Relaxed surfaces of Hf5B8Li2 (P-3m1)

Miller indices refer to the conventional cell with roughly a = 3.1 Å, c = 21.2 Å. A slab's termination, or an adsorbate's site, needn't be the most stable one. Unless it was free, the lattice is the bulk crystal's, which may come from another functional.

A (0001) slab (8 B, 5 Hf and 2 Li atoms), relaxed in PBEsol:
15
Lattice="3.1257 0 0 -1.5629 2.707 0 0 0 33.8883" pbc="T T F"
Li 1.563 0.902 7.607
Hf 0 0 10.076
B 1.563 0.902 11.763
B 0 1.805 11.761
Hf 0 0 13.497
B 1.563 0.902 15.221
B 0 1.805 15.218
Hf 0 0 16.944
B 1.563 0.902 18.67
B 0 1.805 18.668
Hf 0 0 20.391
B 1.563 0.902 22.127
B 0 1.805 22.125
Hf 0 0 23.813
Li 0 1.805 26.282
